Relaxed crystal structures

Bi2ZnTiO6 (I4mm), relaxed in r2SCAN+U:
{"group": "I4mm", "cell": {"a": 5.292, "c": 9.517}, "sites": [["Bi", "4b", 0, 0.5, 0], ["Ti", "2a", 0, 0, 0.3013], ["Zn", "2a", 0, 0, 0.7685], ["O", "2a", 0, 0, 0.1153], ["O", "2a", 0, 0, 0.5708], ["O", "8c", 0.2499, 0.2499, 0.3596]]}

TiSnO3 (P4mm), relaxed in r2SCAN+U:
{"group": "P4mm", "cell": {"a": 3.81, "c": 4.574}, "sites": [["Sn", "1a", 0, 0, 0], ["Ti", "1b", 0.5, 0.5, 0.5756], ["O", "1b", 0.5, 0.5, 0.2016], ["O", "2c", 0.5, 0, 0.7031]]}

LiFeTi2O6 (R3), relaxed in r2SCAN+U:
{"group": "R3", "cell": {"a": 5.045, "c": 13.69}, "sites": [["Fe", "3a", 0, 0, 0.2915], ["Li", "3a", 0, 0, 0.7835], ["Ti", "3a", 0, 0, 0.0019], ["Ti", "3a", 0, 0, 0.5017], ["O", "9b", 0.0536, 0.351, 0.0636], ["O", "9b", 0.6584, 0.9731, 0.5666]]}

Mg2Zn3Ti5O15 (Cc), relaxed in r2SCAN+U:
{"group": "Cc", "cell": {"a": 8.804, "b": 25.401, "c": 5.439, "beta": 122.63}, "sites": [["Mg", "4a", 0.712, 0.0494, 0.136], ["Mg", "4a", 0.7106, 0.6501, 0.1344], ["Zn", "4a", 0.7182, 0.2505, 0.1587], ["Zn", "4a", 0.7212, 0.4498, 0.1596], ["Zn", "4a", 0.7213, 0.8504, 0.1617], ["Ti", "4a", 0.9995, 0.0496, 1.0005], ["Ti", "4a", 0.9986, 0.2506, 0.9986], ["Ti", "4a", 0.998, 0.4491, 0.9945], ["Ti", "4a", 1.0006, 0.6503, 1.003], ["Ti", "4a", 0.9986, 0.8503, 0.9926], ["O", "4a", 0.9611, 0.1147, 0.8145], ["O", "4a", 0.956, 0.3148, 0.8074], ["O", "4a", 0.9611, 0.5148, 0.8156], ["O", "4a", 0.9577, 0.7146, 0.8093], ["O", "4a", 0.9564, 0.9149, 0.8084], ["O", "4a", 0.7648, 0.0241, 0.8145], ["O", "4a", 0.7638, 0.224, 0.8087], ["O", "4a", 0.7648, 0.4236, 0.8099], ["O", "4a", 0.7645, 0.6245, 0.814], ["O", "4a", 0.7643, 0.8239, 0.8094], ["O", "4a", 0.0886, 0.0113, 0.8107], ["O", "4a", 0.088, 0.2108, 0.8139], ["O", "4a", 0.0889, 0.4114, 0.8096], ["O", "4a", 0.0889, 0.6107, 0.8147], ["O", "4a", 0.0874, 0.8115, 0.8087]]}

Mg2Zn3Ti5O15 (R-3), relaxed in r2SCAN+U:
{"group": "R-3", "cell": {"a": 5.072, "c": 69.38}, "sites": [["Mg", "6c", 0, 0, 0.2289], ["Mg", "6c", 0, 0, 0.4289], ["Zn", "6c", 0, 0, 0.0279], ["Zn", "6c", 0, 0, 0.6278], ["Zn", "6c", 0, 0, 0.8279], ["Ti", "6c", 0, 0, 0.071], ["Ti", "6c", 0, 0, 0.2708], ["Ti", "6c", 0, 0, 0.4709], ["Ti", "6c", 0, 0, 0.6707], ["Ti", "6c", 0, 0, 0.871], ["O", "18f", 0.9824, 0.6292, 0.1842], ["O", "18f", 0.9823, 0.6292, 0.3842], ["O", "18f", 0.9819, 0.628, 0.584], ["O", "18f", 0.9819, 0.628, 0.784], ["O", "18f", 0.983, 0.6296, 0.9842]]}
